Mg4As2Te (P-6m2)

Mg4As2Te was derived from Mg4As2Se (P-6m2; itself a randomly generated crystal) by replacing Se by Te.

GPAW relaxed the cell in PBEsol, with GPAW's PBE PAW data sets, plane waves to 550 eV, Gaussian smearing of 0.02 eV. That geometry also served for G0W0@PBE (VASP). A copy was also relaxed with the machine-learned potential PET-OMat-S and r2SCAN (VASP).

Computing times, on virtual CPUs of a shared Intel Xeon (Granite Rapids) server
Method | k-points | One run
PBEsol (GPAW) | 7×7×2 | 3.4 min on 2 CPUs
r2SCAN (VASP) | 7×7×2 | not given
HSE06+D3(BJ)-ATM (our DFT code) | 4×4×1 | not given
G0W0@PBE (VASP) | 3×3×1 | not given
PET-OMat-S | n/a | under 1 s on 1 CPU
One run is the wall time to compute the 7-atom cell from scratch, at fixed geometry with those k-points, plus any analysis of its bands, orbitals and charges, which differs between methods.

A machine-learned potential finds that this structure, once disturbed, distorts and gains at least 36 meV per atom. The G0W0@PBE k-mesh misses a band edge, which was reached by a step of 0.13 eV along the PBEsol bands. Spin-orbit coupling is left out of the properties listed below, though the crystal holds Te. In PBEsol, the valence edge lies off the points of symmetry and was only roughly located, which at times puts the hole mass 10% or more off.

Band gap (eV): PBEsol gives 0.75, G0W0@PBE gives 1.49, r2SCAN gives 1.28
Formation energy (eV/atom): PBEsol gives −0.419, PET-OMat-S gives −0.463, r2SCAN gives −0.606
Volume per atom (Å³): PBEsol gives 29.37, PET-OMat-S gives 30.44, r2SCAN gives 29.64
Bulk modulus (GPa): PET-OMat-S gives 36
Harmonic-mean electron mass (m_e): PBEsol gives 0.116, r2SCAN gives 0.158
Harmonic-mean hole mass (m_e): PBEsol gives 0.54, r2SCAN gives 0.52
Highest TO phonon at Γ (cm⁻¹): PBEsol gives 416, PET-OMat-S gives 412

In PBEsol the gap is indirect; the valence edge is mainly As p and Te p.

At 0 K, PBEsol finds it unstable, with imaginary vibration at the zone centre (down to 128i cm⁻¹).

The crystal is hexagonal (P-6m2). Its primitive cell in extended XYZ format, in Å:
7
Lattice="4.6224 0 0 -2.3112 4.0031 0 0 0 11.1089" pbc="T T T"
Mg 2.311 1.334 2.613
Mg 2.311 1.334 8.496
Mg 0 2.669 5.554
Mg 0 2.669 0
As 0 2.669 2.468
As 0 2.669 8.641
Te 2.311 1.334 5.554